Relaxed crystal structures

ScHf5N6 (C2/m), relaxed in r2SCAN:
{"group": "C2/m", "cell": {"a": 5.533, "b": 9.583, "c": 5.533, "beta": 109.45}, "sites": [["Sc", "2a", 0, 0, 0], ["Hf", "2d", 0, 0.5, 0.5], ["Hf", "4g", 0, 0.3336, 0], ["Hf", "4h", 0, 0.1644, 0.5], ["N", "4i", 0.2502, 0, 0.7518], ["N", "8j", 0.2496, 0.3332, 0.7487]]}

Sc5ZrN6 (C2/m), relaxed in r2SCAN:
{"group": "C2/m", "cell": {"a": 5.524, "b": 9.567, "c": 5.524, "beta": 109.47}, "sites": [["Sc", "2a", 0, 0, 0], ["Sc", "4g", 0, 0.3322, 0], ["Sc", "4h", 0, 0.1664, 0.5], ["Zr", "2d", 0, 0.5, 0.5], ["N", "4i", 0.2515, 0, 0.7485], ["N", "8j", 0.2487, 0.3343, 0.7491]]}

ZrTi3N4 (Cmmm), relaxed in r2SCAN:
{"group": "Cmmm", "cell": {"a": 6.125, "b": 8.661, "c": 3.066}, "sites": [["Zr", "2a", 0, 0, 0], ["Ti", "2b", 0.5, 0, 0], ["Ti", "4f", 0.25, 0.25, 0.5], ["N", "4h", 0.2619, 0, 0.5], ["N", "4i", 0, 0.256, 0]]}

ZnTi6N4 (Cmcm), relaxed in r2SCAN:
{"group": "Cmcm", "cell": {"a": 3.057, "b": 10.205, "c": 15.853}, "sites": [["Zn", "4c", 0, 0.1619, 0.25], ["Ti", "4a", 0, 0, 0], ["Ti", "4c", 0, 0.8605, 0.25], ["Ti", "8f", 0, 0.2791, 0.0792], ["Ti", "8f", 0, 0.464, 0.6474], ["N", "8f", 0, 0.0915, 0.6211], ["N", "8f", 0, 0.3619, 0.5395]]}

ZnTi6N4 (P-3m1), relaxed in r2SCAN:
{"group": "P-3m1", "cell": {"a": 3.009, "c": 16.2}, "sites": [["Zn", "1a", 0, 0, 0], ["Ti", "2d", "1/3", "2/3", 0.1344], ["N", "2d", "2/3", "1/3", 0.2014], ["Ti", "2c", 0, 0, 0.2792], ["N", "2d", "1/3", "2/3", 0.3551], ["Ti", "2d", "2/3", "1/3", 0.4233]]}

ZnTi6N4 (R-3m), relaxed in r2SCAN:
{"group": "R-3m", "cell": {"a": 3, "c": 48.663}, "sites": [["Zn", "3a", 0, 0, 0], ["Ti", "6c", 0, 0, 0.3781], ["N", "6c", 0, 0, 0.7342], ["Ti", "6c", 0, 0, 0.093], ["N", "6c", 0, 0, 0.452], ["Ti", "6c", 0, 0, 0.8088]]}

TiTa4N5 (I4/m), relaxed in r2SCAN:
{"group": "I4/m", "cell": {"a": 6.952, "c": 4.322}, "sites": [["Ta", "8h", 0.1831, 0.4117, 0], ["Ti", "2a", 0, 0, 0], ["N", "8h", 0.1117, 0.7191, 0], ["N", "2b", 0, 0, 0.5]]}
